Relaxed point defects in ZnCN2 (P4122)

Each is one defect in a periodic cell, named by the atoms that it adds and removes. Nearby atoms may have rearranged, and its site needn't be the most stable one. Unless it was free, the lattice is the bulk crystal's, which may come from another functional.

N in place of one Zn atom (C32N65Zn31, charge -1), loosely relaxed in r2SCAN:
128
Lattice="6.6619 6.6619 0 -6.6619 6.6619 0 0 0 18.2619" pbc="T T T"
C 0.038 4.603 0.034
C 0.049 7.906 0.021
C 3.358 7.929 0.001
N 0.436 1.294 1.119
N -2.838 4.561 1.128
N 3.706 4.571 1.147
N -2.854 7.93 1.138
N 0.5 11.154 1.052
N 0.412 4.597 1.202
N 0.438 7.891 1.184
N 3.736 7.927 1.169
Zn -5.997 6.194 2.061
Zn -2.781 6.229 2.246
Zn 3.766 6.231 2.224
Zn 0.38 2.898 2.298
Zn 0.525 6.242 2.328
Zn -2.957 9.56 2.269
Zn 0.404 9.571 2.265
Zn 3.72 9.588 2.283
N 5.568 6.19 3.088
N -4.473 6.193 3.232
N -1.288 2.893 3.419
N 2.047 2.989 3.372
N -1.161 6.291 3.397
N 2.053 9.589 3.382
N -1.277 9.677 3.357
N 2.2 6.31 3.452
C 5.846 6.444 4.255
C -4.432 6.683 4.386
C 2.024 3.374 4.54
C -1.33 10.022 4.536
C 2.023 9.979 4.548
C -1.327 3.266 4.591
C -1.219 6.67 4.567
C 2.164 6.691 4.621
N 5.282 6.75 5.4
N -4.377 7.154 5.484
N 2.001 3.782 5.693
N -1.271 7.045 5.728
N 1.992 10.349 5.713
N -1.373 10.397 5.702
N -1.361 3.614 5.766
N 2.098 7.077 5.781
N 5.453 7.123 6.514
Zn 0.361 3.733 6.846
Zn -3.02 7.11 6.832
Zn 0.368 7.085 6.842
Zn 0.332 10.42 6.823
Zn 3.64 3.727 6.865
Zn -3.025 3.792 6.869
Zn 3.508 7.129 7.194
N 0.282 5.445 7.938
N 0.34 8.721 7.944
N 3.512 5.339 8.031
N -3.03 5.444 7.954
N -2.934 8.743 7.982
N 0.224 11.891 8.022
N 3.535 8.871 8.084
N 0.507 2.381 8.175
C -3.372 5.42 9.13
C -0.047 5.415 9.117
C -3.311 8.735 9.147
C -0.011 8.719 9.118
C 3.221 5.362 9.223
C -0.082 11.969 9.181
C 0.031 2.224 9.26
C 3.23 8.816 9.269
N -3.704 5.404 10.312
N -0.38 5.389 10.301
N -3.668 8.731 10.322
N -0.359 8.722 10.297
N -0.445 2.078 10.41
N 2.914 5.404 10.408
N 2.909 8.753 10.449
N -0.404 12.059 10.387
Zn -0.422 3.743 11.442
Zn -3.743 7.077 11.414
Zn -0.412 7.064 11.394
Zn 6.245 7.072 11.385
Zn -0.408 10.4 11.414
Zn 2.915 3.711 11.452
Zn -3.744 3.804 11.476
Zn 2.921 7.079 11.51
N -2.058 7.038 12.535
N -5.374 7.055 12.547
N -2.064 10.34 12.547
N 1.268 3.742 12.569
N -2.074 3.792 12.588
N 1.231 7.049 12.572
N 4.601 7.066 12.58
N 1.257 10.387 12.57
C 1.286 3.344 13.725
C -2.047 3.372 13.736
C -5.372 6.665 13.704
C -2.044 6.661 13.701
C 1.246 6.661 13.734
C 4.595 6.663 13.732
C -2.045 9.956 13.707
C 1.291 9.983 13.723
N 1.298 2.946 14.888
N -2.022 2.955 14.892
N -5.383 6.271 14.871
N -2.041 6.282 14.87
N 1.261 6.274 14.899
N 4.589 6.258 14.893
N -2.03 9.566 14.872
N 1.316 9.575 14.882
Zn -0.404 12.907 15.95
Zn -0.368 2.934 15.987
Zn -0.412 6.245 16.003
Zn -3.73 6.252 15.96
Zn 2.922 6.252 15.983
Zn -0.37 9.54 15.953
Zn -3.701 9.57 15.97
Zn 2.966 9.582 15.984
N -0.377 11.239 17.029
N -0.366 1.259 17.065
N -3.663 4.603 17.081
N -0.337 4.597 17.127
N 2.97 4.587 17.072
N -3.674 7.918 17.088
N -0.339 7.92 17.12
N 2.98 7.928 17.098
C 0.034 1.282 18.223
C -3.251 4.584 18.236
C 3.338 4.583 18.24
C -3.264 7.928 18.244
C 0.058 11.199 18.173

N in place of one Zn atom (C32N65Zn31, charge -3), loosely relaxed in r2SCAN:
128
Lattice="6.6619 6.6619 0 -6.6619 6.6619 0 0 0 18.2619" pbc="T T T"
C 0.013 4.607 0.007
C -0.001 7.897 0.022
N 0.502 11.094 1.039
N 0.444 1.27 1.118
N 3.633 4.498 1.112
N -2.883 4.563 1.099
N -2.88 7.907 1.142
N 3.636 7.929 1.131
N 0.397 4.616 1.167
N 0.368 7.887 1.188
Zn -6.08 6.133 2.164
Zn 3.796 6.195 2.2
Zn 0.314 2.895 2.278
Zn -2.779 6.203 2.258
Zn 0.536 6.232 2.346
Zn -3.002 9.538 2.304
Zn 0.298 9.56 2.313
Zn 3.627 9.57 2.268
N 5.511 6.004 3.026
N -4.48 6.174 3.242
N -1.361 3.017 3.303
N 1.982 2.965 3.344
N -1.161 6.292 3.401
N 2.196 6.293 3.427
N -1.355 9.555 3.424
N 1.976 9.586 3.382
C 5.642 6.505 4.192
C -4.317 6.636 4.399
C -1.456 3.379 4.487
C 1.931 9.988 4.545
C 1.897 3.193 4.552
C -1.102 6.668 4.574
C 2.283 6.663 4.602
C -1.444 9.983 4.576
N 5.806 7.137 5.172
N -4.104 7.086 5.485
N 1.774 3.419 5.748
N -1.518 3.722 5.65
N -1.028 7.047 5.732
N -1.539 10.399 5.724
N 1.876 10.374 5.703
N 2.364 7.028 5.768
N 5.788 7.507 6.445
Zn 0.118 2.491 6.648
Zn -3.102 3.802 6.835
Zn -2.742 7.086 6.847
Zn 0.651 7.117 6.835
Zn 0.183 10.517 6.795
Zn 3.4 3.715 6.875
Zn 4.003 7.133 7.07
N 0.301 8.8 7.892
N 3.636 5.348 8.002
N -2.938 5.434 7.977
N -2.932 8.717 7.993
N 3.539 8.873 8.05
N 0.458 11.833 8.136
N 0.517 5.785 8.191
N 0.665 2.744 8.452
C -3.307 5.424 9.141
C -0.007 8.787 9.072
C 3.292 5.374 9.176
C -3.277 8.712 9.165
C 3.237 8.821 9.228
C 0.021 11.985 9.237
C 0.056 5.614 9.276
C 0.107 2.408 9.454
N -3.675 5.414 10.317
N -0.328 8.788 10.266
N 2.958 5.408 10.36
N -0.424 5.468 10.429
N -3.606 8.722 10.351
N 2.927 8.759 10.419
N -0.413 12.12 10.408
N -0.442 2.166 10.552
Zn -0.449 0.449 11.409
Zn 2.946 3.74 11.415
Zn -3.748 7.068 11.417
Zn 2.881 7.076 11.437
Zn -0.447 7.165 11.399
Zn -0.387 10.44 11.39
Zn -3.712 3.792 11.451
Zn -0.436 3.875 11.515
N 1.33 3.783 12.591
N -5.373 7.057 12.566
N -2.081 7.114 12.584
N 1.235 7.118 12.575
N 4.549 7.07 12.578
N -2.034 10.367 12.551
N 1.28 10.409 12.563
N -2.102 3.842 12.652
C 1.306 3.343 13.729
C -5.393 6.658 13.718
C -2.079 6.695 13.731
C 1.224 6.687 13.717
C 4.556 6.654 13.724
C -2.039 9.962 13.703
C 1.281 9.993 13.71
C -2.071 3.376 13.778
N -2.041 2.913 14.917
N 1.271 2.902 14.878
N 4.558 6.234 14.88
N -5.429 6.255 14.882
N -2.088 6.275 14.889
N 1.209 6.253 14.869
N -2.05 9.55 14.862
N 1.276 9.572 14.866
Zn 2.874 6.213 15.95
Zn -0.38 2.898 15.999
Zn -3.777 6.238 15.974
Zn -0.443 6.232 15.998
Zn 6.21 6.229 15.966
Zn -3.721 9.534 15.954
Zn -0.397 9.534 15.959
Zn 2.923 9.548 15.971
N 2.918 4.557 17.032
N -0.419 11.222 17.035
N -0.404 1.23 17.079
N -3.714 4.574 17.056
N -0.376 4.579 17.102
N -3.7 7.902 17.093
N -0.375 7.906 17.112
N 2.909 7.886 17.052
C 0.021 1.255 18.235
C 3.279 4.528 18.207
C -3.298 4.574 18.213
C 3.275 7.914 18.226
C 0.038 11.16 18.176
C -3.29 7.908 18.252

N in place of one Zn atom (C32N65Zn31, charge +2, atomic moments summing to 0.8 μB), loosely relaxed in r2SCAN:
128
Lattice="6.6619 6.6619 0 -6.6619 6.6619 0 0 0 18.2619" pbc="T T T"
C -3.367 4.624 0.013
C -3.391 7.945 0.019
C -0.032 7.994 0.022
N 3.628 4.61 1.13
N 0.373 1.327 1.169
N -3.062 4.621 1.207
N 0.28 4.676 1.183
N -3.078 7.945 1.211
N 0.278 7.999 1.21
N 3.629 7.965 1.162
N 0.41 11.334 1.164
Zn 0.38 2.999 2.247
Zn -2.885 6.279 2.184
Zn 3.598 6.263 2.222
Zn -2.935 9.636 2.247
Zn 0.277 12.983 2.225
Zn 0.321 6.326 2.289
Zn 3.698 9.586 2.284
Zn 0.392 9.668 2.272
N 5.29 6.288 3.25
N -1.296 2.988 3.381
N 2.039 2.994 3.358
N -1.387 6.325 3.412
N 1.969 6.328 3.385
N -1.3 9.734 3.364
N 2.032 9.71 3.392
N -4.888 6.456 3.747
C 5.154 6.673 4.43
C 2.11 3.375 4.516
C -1.258 3.288 4.564
C -1.417 6.66 4.589
C 1.943 6.673 4.562
C -1.26 10.022 4.556
C 2.069 10.038 4.572
C -5.009 6.805 4.87
N 5.027 7.051 5.56
N 2.186 3.743 5.69
N 1.916 7.011 5.74
N -1.206 10.308 5.746
N 2.107 10.388 5.748
N -1.211 3.597 5.759
N -1.408 6.988 5.769
N -4.921 7.431 6.023
Zn 0.515 3.808 6.665
N 0.715 0.733 6.866
Zn -2.89 3.779 6.853
Zn 0.309 6.968 6.855
Zn 3.601 7.12 6.857
Zn 0.463 10.261 6.858
Zn -2.831 10.49 6.859
Zn -2.869 7.178 7.03
N 0.801 1.74 7.731
N 0.335 5.254 7.934
N -3.039 5.454 7.945
N 3.727 8.771 7.95
N 3.657 5.457 7.959
N 0.353 8.575 7.965
N -2.895 8.847 8.017
N 0.431 11.692 8.14
C 0.152 1.693 8.868
C -0.012 5.235 9.109
C -3.369 5.407 9.134
C 3.345 5.405 9.143
C 0.014 8.595 9.142
C 3.373 8.731 9.125
C -3.271 8.773 9.187
C 0.022 11.818 9.259
N -0.218 1.84 9.985
N -0.363 5.249 10.281
N -3.688 5.368 10.312
N 3.026 5.365 10.326
N -0.33 8.612 10.32
N -3.661 8.701 10.342
N 3.04 8.693 10.302
N -0.394 11.95 10.429
Zn -0.381 3.686 11.449
Zn 2.972 3.733 11.447
Zn -0.334 6.948 11.405
Zn -3.663 7.041 11.446
Zn 2.999 7.051 11.42
Zn 2.924 10.364 11.408
Zn 6.323 6.913 11.469
Zn -0.391 10.259 11.458
N -2.032 3.586 12.47
N 1.276 3.591 12.475
N -1.987 6.935 12.511
N 1.335 6.947 12.49
N -5.336 7.051 12.524
N 4.669 7.068 12.526
N 1.305 10.305 12.532
N -2.047 10.29 12.557
C -2.03 3.293 13.666
C 1.281 3.273 13.665
C -1.996 6.63 13.7
C 1.327 6.629 13.676
C -5.331 6.684 13.699
C 4.67 6.698 13.698
C -2.043 9.96 13.738
C 1.302 9.973 13.713
N 1.286 2.957 14.844
N -2.038 3.002 14.853
N -5.328 6.32 14.869
N -2.005 6.323 14.886
N 1.317 6.306 14.858
N 4.665 6.331 14.867
N -2.038 9.629 14.918
N 1.288 9.642 14.893
Zn 2.977 6.28 15.949
Zn -0.384 3.002 15.969
Zn -3.672 6.269 15.974
Zn -0.336 6.331 15.979
Zn 6.318 6.323 15.974
Zn -3.733 9.59 15.968
Zn -0.375 9.646 16.003
Zn 2.954 9.606 15.965
N 2.956 4.617 17.035
N -0.332 1.342 17.08
N -3.671 4.614 17.092
N -0.351 4.662 17.075
N -3.703 7.946 17.101
N 2.992 7.948 17.056
N -0.349 7.987 17.101
N -0.335 11.335 17.087
C 3.293 4.614 18.213
C 3.311 7.961 18.238
C 0.018 1.334 18.252
C -0.034 4.669 18.258
C 0.036 11.338 18.254

N in place of one Zn atom (C32N65Zn31, charge -2, atomic moments summing to 0.7 μB), loosely relaxed in r2SCAN:
128
Lattice="6.6619 6.6619 0 -6.6619 6.6619 0 0 0 18.2619" pbc="T T T"
C 0.007 4.605 0.004
C 0.003 7.901 0.016
N 0.418 1.28 1.116
N -2.883 4.518 1.123
N 3.645 4.464 1.11
N -2.878 7.857 1.138
N 3.657 7.871 1.15
N 0.469 11.132 1.065
N 0.39 4.615 1.168
N 0.379 7.894 1.183
Zn -6.063 6.179 2.116
Zn 3.724 6.138 2.186
Zn 0.339 2.916 2.263
Zn -2.798 6.165 2.278
Zn 0.496 6.242 2.334
Zn -2.975 9.486 2.292
Zn 3.649 9.53 2.275
Zn 0.333 9.558 2.311
N 5.486 6.081 3.042
N 2.005 2.945 3.335
N -1.337 2.974 3.333
N -4.513 6.167 3.256
N -1.178 6.275 3.417
N 2.164 6.253 3.428
N -1.333 9.608 3.404
N 2.002 9.56 3.392
C 5.573 6.543 4.186
C -4.345 6.628 4.413
C 1.929 3.185 4.539
C -1.409 3.32 4.516
C -1.123 6.661 4.587
C 2.255 6.654 4.591
C -1.42 10.021 4.561
C 1.963 9.98 4.55
N 5.916 7.115 5.192
N -4.141 7.067 5.506
N 1.817 3.424 5.734
N -1.449 3.626 5.699
N -1.054 7.045 5.744
N 2.333 7.05 5.747
N -1.507 10.444 5.709
N 1.916 10.381 5.704
N 5.713 7.567 6.381
Zn 0.162 2.608 6.648
Zn 0.614 7.135 6.847
Zn 0.217 10.525 6.801
Zn 3.449 3.723 6.872
Zn -3.081 3.816 6.85
Zn -2.768 7.098 6.865
Zn 3.894 7.134 7.067
N 0.323 8.833 7.898
N -2.934 5.437 7.984
N 3.654 5.374 7.989
N -2.919 8.734 7.999
N 3.575 8.859 8.049
N 0.366 11.955 8.063
N 0.542 5.788 8.193
N 0.673 2.69 8.461
C -3.313 5.426 9.148
C 0.001 8.801 9.076
C 3.305 5.391 9.166
C -3.271 8.725 9.171
C 3.256 8.812 9.228
C -0.018 12.037 9.195
C 0.066 5.612 9.274
C 0.101 2.376 9.466
N -3.691 5.417 10.317
N 2.969 5.411 10.345
N -0.327 8.783 10.264
N -0.425 5.461 10.42
N -3.606 8.727 10.353
N 2.932 8.76 10.411
N -0.409 12.119 10.384
N -0.451 2.15 10.563
Zn 2.95 3.742 11.414
Zn -3.758 7.077 11.418
Zn 2.876 7.076 11.437
Zn 6.209 7.088 11.426
Zn -0.455 7.159 11.397
Zn -0.38 10.446 11.378
Zn -3.721 3.797 11.452
Zn -0.436 3.87 11.515
N -2.028 10.372 12.541
N -2.108 3.842 12.649
N 1.334 3.786 12.589
N -5.381 7.047 12.57
N -2.09 7.116 12.58
N 1.229 7.117 12.572
N 4.538 7.053 12.576
N 1.273 10.405 12.564
C 1.311 3.346 13.728
C 4.548 6.648 13.726
C -5.396 6.651 13.724
C -2.087 6.696 13.728
C 1.222 6.692 13.718
C -2.034 9.967 13.694
C 1.279 9.991 13.714
C -2.078 3.377 13.778
N -2.049 2.917 14.918
N 1.277 2.905 14.878
N -5.427 6.249 14.889
N 4.555 6.238 14.887
N -2.094 6.275 14.885
N 1.209 6.264 14.872
N -2.044 9.557 14.854
N 1.28 9.573 14.872
Zn -3.711 9.529 15.949
Zn -0.376 2.904 15.984
Zn -3.775 6.228 15.977
Zn -0.45 6.234 15.992
Zn 2.874 6.222 15.952
Zn 6.214 6.224 15.959
Zn -0.396 9.534 15.955
Zn 2.922 9.554 15.983
N 2.917 4.559 17.034
N -0.417 11.221 17.043
N -0.404 1.236 17.068
N -3.715 4.575 17.078
N -0.378 4.58 17.1
N -3.706 7.899 17.091
N -0.376 7.908 17.11
N 2.916 7.892 17.074
C 0.007 1.262 18.224
C 3.282 4.514 18.204
C -3.298 4.552 18.234
C -3.29 7.883 18.247
C 3.289 7.887 18.242
C 0.023 11.179 18.188

Zn in place of one N atom (C32N63Zn33, charge +1), loosely relaxed in r2SCAN:
128
Lattice="6.6619 6.6619 0 -6.6619 6.6619 0 0 0 18.2619" pbc="T T T"
C 0.031 4.54 0.021
C 0.024 7.878 0.019
C 0.027 11.211 0.003
C 3.376 7.981 0.051
N 0.333 4.553 1.209
N 3.639 4.638 1.184
N -3.04 4.654 1.178
N 0.366 7.909 1.198
N -3.099 7.968 1.173
N 3.786 7.989 1.235
N 0.309 11.282 1.197
Zn -0.81 1.144 1.277
Zn 0.333 6.216 2.307
Zn -2.956 6.309 2.285
Zn 0.276 9.549 2.306
Zn -3.039 9.61 2.295
Zn 0.337 2.879 2.418
Zn 3.604 6.191 2.383
Zn 3.578 9.723 2.371
Zn 0.437 12.763 2.497
N 2.004 3.006 3.447
N 5.299 6.214 3.436
N -1.323 6.35 3.397
N 1.964 6.31 3.434
N -1.385 9.62 3.393
N 1.909 9.634 3.426
N -1.447 3.122 3.463
N -4.568 6.238 3.478
C -1.386 3.433 4.646
C 2.012 3.376 4.617
C -4.597 6.661 4.634
C -1.309 6.703 4.572
C 1.995 6.693 4.602
C 5.326 6.651 4.593
C -1.349 9.998 4.561
C 1.958 10.005 4.597
N -1.291 7.059 5.744
N 5.365 7.069 5.738
N -1.312 10.381 5.724
N -1.31 3.749 5.829
N 2.024 3.747 5.783
N -4.617 7.072 5.783
N 2.028 7.073 5.763
N 2.007 10.38 5.761
Zn 0.376 0.448 6.875
Zn 3.708 3.748 6.858
Zn -2.992 3.752 6.887
Zn 0.37 3.787 6.885
Zn -2.921 7.078 6.881
Zn 0.368 7.107 6.871
Zn 3.702 7.091 6.868
Zn 0.342 10.425 6.862
N 3.71 5.412 7.944
N 0.376 2.096 7.968
N -2.987 5.414 7.973
N 0.374 5.447 7.975
N -2.945 8.744 7.956
N 3.677 8.734 7.973
N 0.348 8.761 7.966
N 0.337 12.085 7.952
C 0.014 2.083 9.139
C 0.015 5.44 9.147
C 3.361 5.403 9.119
C -3.294 8.725 9.131
C 0.014 8.747 9.146
C 3.329 8.721 9.149
C 0.01 12.074 9.135
C -3.329 5.4 9.15
N -0.349 2.08 10.31
N -3.672 5.388 10.327
N -0.343 5.435 10.32
N 3.013 5.395 10.295
N -3.641 8.713 10.307
N -0.319 8.741 10.326
N 2.983 8.716 10.325
N -0.319 12.068 10.317
Zn -0.36 0.429 11.396
Zn -3.686 3.731 11.408
Zn 3.03 3.737 11.378
Zn -0.341 3.764 11.382
Zn -3.671 7.068 11.408
Zn -0.355 7.093 11.435
Zn 2.957 7.052 11.403
Zn -0.32 10.415 11.417
N 1.354 3.743 12.449
N -1.996 3.728 12.491
N 1.321 7.046 12.544
N -5.342 7.062 12.508
N -2.013 7.052 12.539
N 4.644 7.05 12.512
N -1.981 10.372 12.523
N 1.338 10.366 12.546
C 1.415 3.377 13.613
C -5.317 6.625 13.648
C -1.99 3.352 13.654
C 4.64 6.637 13.661
C -1.993 6.657 13.698
C 1.326 6.666 13.708
C -1.944 9.976 13.681
C 1.367 9.954 13.698
N -1.974 2.978 14.826
N 1.464 3.008 14.783
N -5.289 6.18 14.795
N 4.627 6.221 14.821
N -1.912 9.59 14.847
N -1.982 6.264 14.861
N 1.327 6.289 14.878
N 1.395 9.55 14.859
Zn -0.328 12.506 15.711
Zn -0.236 3.069 15.771
Zn -3.665 6.284 15.948
Zn -0.274 9.428 15.95
Zn -3.59 9.622 15.946
Zn 3.05 9.63 15.95
Zn -0.346 6.191 15.98
Zn 2.983 6.278 15.957
N -0.241 1.276 16.626
N -3.663 7.96 17.045
N -0.282 4.529 17.093
N -3.629 4.625 17.059
N 3.055 4.633 17.063
N -0.309 7.836 17.104
N -0.258 11.106 17.078
N 3.033 7.969 17.151
C -0.556 0.691 17.595
C -3.334 4.641 18.249
C -3.379 7.965 18.24
C 3.344 4.641 18.254

Zn in place of one N atom (C32N63Zn33, charge +3), loosely relaxed in r2SCAN:
128
Lattice="6.6619 6.6619 0 -6.6619 6.6619 0 0 0 18.2619" pbc="T T T"
C 0.312 1.562 0.518
N 3.754 4.693 1.125
N 0.457 4.836 1.063
N 0.254 7.988 1.097
N 0.439 11.195 1.109
N -2.943 4.6 1.161
N -3.287 7.987 1.242
N 3.66 7.974 1.195
Zn -5.148 8.033 2.113
Zn -2.907 9.772 2.245
Zn -2.895 6.206 2.257
Zn 3.628 6.321 2.272
Zn 0.388 6.451 2.257
Zn 0.358 9.501 2.271
Zn 3.596 9.601 2.289
Zn 0.06 3.677 2.48
Zn 0.147 12.257 2.637
N 1.857 2.994 3.237
N -4.805 6.437 3.271
N -1.424 2.969 3.438
N -1.295 6.264 3.358
N 1.98 6.289 3.388
N 5.248 6.26 3.448
N -1.32 9.645 3.36
N 1.951 9.69 3.391
C 1.901 3.247 4.469
C -1.332 6.624 4.542
C -4.747 6.693 4.51
C -1.413 3.301 4.633
C 1.981 6.639 4.57
C 5.288 6.655 4.621
C -1.354 9.979 4.551
C 1.951 10.003 4.583
N 1.948 3.558 5.634
N -4.681 6.932 5.685
N -1.35 6.975 5.708
N 1.985 6.974 5.743
N -1.372 10.326 5.717
N -1.39 3.626 5.802
N 5.315 7.049 5.769
N 1.953 10.338 5.756
Zn 3.639 3.673 6.843
Zn 0.319 0.366 6.914
Zn -3.061 3.676 6.914
Zn 0.314 3.679 6.887
Zn -2.96 6.998 6.879
Zn 0.332 7.015 6.866
Zn 3.637 7.023 6.893
Zn 0.293 10.349 6.879
N 0.31 5.343 7.932
N 3.605 5.32 7.913
N -3.045 5.353 7.95
N -3.061 8.668 7.899
N 0.277 8.674 7.92
N 0.299 12.011 7.94
N 0.362 2.024 7.963
N 3.632 8.669 7.971
C 0.019 2.043 9.146
C -3.349 5.348 9.142
C -0.008 5.345 9.121
C 3.302 5.326 9.105
C -3.372 8.675 9.09
C -0.024 8.688 9.112
C -0.006 12.03 9.132
C 3.327 8.681 9.161
N -0.319 2.069 10.32
N -3.653 5.342 10.326
N 2.999 5.341 10.29
N -0.325 5.357 10.302
N -3.686 8.686 10.271
N -0.327 8.708 10.297
N 3.025 8.696 10.346
N -0.31 12.051 10.316
Zn -0.344 0.404 11.393
Zn -3.62 3.698 11.446
Zn -0.323 3.735 11.449
Zn 2.985 3.686 11.391
Zn -3.682 7.036 11.379
Zn -0.339 7.047 11.379
Zn 2.984 7.01 11.382
Zn -0.311 10.374 11.385
N -5.329 7.048 12.524
N -2.005 7.041 12.466
N 1.329 7.014 12.477
N 4.657 7.028 12.502
N -1.984 10.353 12.47
N 1.347 10.367 12.507
N -1.968 3.679 12.575
N 1.355 3.668 12.55
C -2.001 6.663 13.628
C 1.36 6.655 13.646
C -1.962 9.996 13.637
C -1.93 3.3 13.737
C 1.356 3.296 13.715
C -5.319 6.703 13.69
C 4.676 6.668 13.665
C 1.375 10.013 13.676
N -1.994 6.284 14.798
N 1.385 6.294 14.821
N 4.682 6.304 14.846
N -1.942 9.646 14.818
N -1.906 2.918 14.909
N 1.362 2.918 14.889
N -5.308 6.353 14.879
N 1.398 9.67 14.859
Zn -0.318 12.513 15.668
Zn -0.317 6.253 15.819
Zn -3.618 6.274 15.906
Zn 3.007 6.333 15.94
Zn -0.289 9.501 15.873
Zn 3.053 9.627 15.94
Zn -3.605 9.669 15.893
Zn -0.274 2.936 16
N -0.329 4.667 17.017
N 3.034 4.652 17.043
N -0.284 7.89 16.978
N -3.486 7.987 17.05
N -3.639 4.658 17.071
N 3.116 7.984 17.067
N -0.349 11.202 17.058
N -0.035 1.743 17.679
C -3.294 4.637 18.241
C 3.387 4.67 18.21
C 0.04 4.755 18.169
C -0.009 7.945 18.162
C -3.359 7.987 18.246
C 0.031 11.231 18.213
C 3.381 7.979 18.26

Zn in place of one N atom (C32N63Zn33, charge -1), loosely relaxed in r2SCAN:
128
Lattice="6.6619 6.6619 0 -6.6619 6.6619 0 0 0 18.2619" pbc="T T T"
C -3.361 4.628 0.015
C 3.338 4.627 0.013
C 0.028 7.936 0.027
C -3.335 7.959 0.024
C 3.414 7.955 0.012
Zn 0.233 1.258 1.012
N 0.374 4.841 1.122
N 0.365 10.99 1.12
N -3.001 4.63 1.184
N 3.705 4.626 1.18
N 0.409 7.931 1.184
N -3.009 7.957 1.207
N 3.796 7.957 1.179
Zn -2.922 2.964 2.299
Zn 0.414 3.084 2.282
Zn -2.977 6.271 2.319
Zn 3.782 6.27 2.303
Zn -2.953 9.626 2.314
Zn 0.423 12.733 2.299
Zn 0.401 6.334 2.357
Zn 0.391 9.497 2.378
N -1.352 3.178 3.45
N -1.293 6.372 3.411
N 2.081 6.378 3.407
N -1.296 9.556 3.445
N 2.066 9.557 3.442
N 2.116 3.186 3.452
N -4.545 6.063 3.525
N 5.317 6.068 3.521
C -1.32 3.444 4.638
C 2.095 3.453 4.641
C -4.568 6.543 4.647
C 5.346 6.548 4.641
C -1.285 6.696 4.592
C 2.072 6.698 4.589
C -1.287 9.943 4.607
C 2.059 9.94 4.605
N -1.264 3.727 5.839
N 2.059 3.732 5.841
N -4.598 7.023 5.782
N -1.27 7.031 5.774
N 2.067 7.028 5.773
N 5.396 7.027 5.778
N -1.271 10.328 5.772
N 2.055 10.323 5.772
Zn 0.403 0.42 6.848
Zn -2.941 3.724 6.881
Zn 0.403 3.739 6.901
Zn -2.93 7.058 6.871
Zn 0.409 7.065 6.866
Zn 3.747 7.056 6.869
Zn -2.916 10.394 6.886
Zn 0.402 10.397 6.869
N 0.396 2.049 7.993
N -2.964 5.383 7.984
N 0.389 5.414 7.995
N 3.732 5.388 7.99
N -2.924 8.708 7.986
N 0.373 8.719 7.98
N 3.687 8.705 7.984
N 0.37 12.048 7.977
C -3.348 5.386 9.146
C -3.306 8.705 9.149
C 0.005 8.715 9.149
C 3.306 8.701 9.146
C 0.005 12.042 9.146
C 0.006 2.041 9.152
C 0.006 5.415 9.157
C 3.348 5.384 9.152
N -0.385 2.045 10.315
N -3.734 5.392 10.31
N -0.377 5.413 10.323
N 2.964 5.385 10.318
N -3.685 8.708 10.315
N -0.363 8.718 10.319
N 2.921 8.705 10.311
N -0.36 12.047 10.32
Zn -0.397 0.407 11.425
Zn -0.395 3.732 11.384
Zn 2.956 3.725 11.402
Zn -3.723 7.058 11.418
Zn -0.397 7.071 11.438
Zn 2.92 7.056 11.416
Zn -0.387 10.395 11.421
Zn 2.903 10.391 11.389
N -2.066 3.739 12.44
N 1.286 3.724 12.47
N -5.38 7.046 12.521
N -2.057 7.048 12.53
N 1.279 7.041 12.538
N 4.601 7.041 12.508
N -2.042 10.344 12.521
N 1.277 10.352 12.535
C -2.112 3.432 13.628
C 4.558 6.565 13.639
C 1.327 3.396 13.653
C -5.343 6.602 13.664
C -2.052 6.692 13.705
C 1.281 6.688 13.714
C -2.043 9.954 13.685
C 1.282 9.959 13.698
N -2.148 3.139 14.814
N 1.348 3.076 14.835
N 4.513 6.08 14.76
N -5.316 6.151 14.801
N -2.047 9.568 14.847
N -2.052 6.343 14.878
N 1.276 6.339 14.888
N 1.277 9.569 14.859
Zn -0.413 3.155 15.809
Zn -0.415 12.64 15.776
Zn 2.954 2.962 15.998
Zn -3.728 6.274 16.003
Zn -0.405 6.3 15.991
Zn 2.938 6.271 15.995
Zn -0.403 9.527 15.968
Zn 2.917 9.618 15.995
N -0.491 1.238 16.308
N -3.72 4.622 17.102
N -0.394 4.643 17.068
N 2.973 4.623 17.103
N -0.35 7.932 17.121
N -3.659 7.957 17.1
N 3.052 7.951 17.1
N -0.378 11.193 17.058
C -0.186 1.245 17.472
C -0.005 4.754 18.236
C -0.001 11.085 18.231
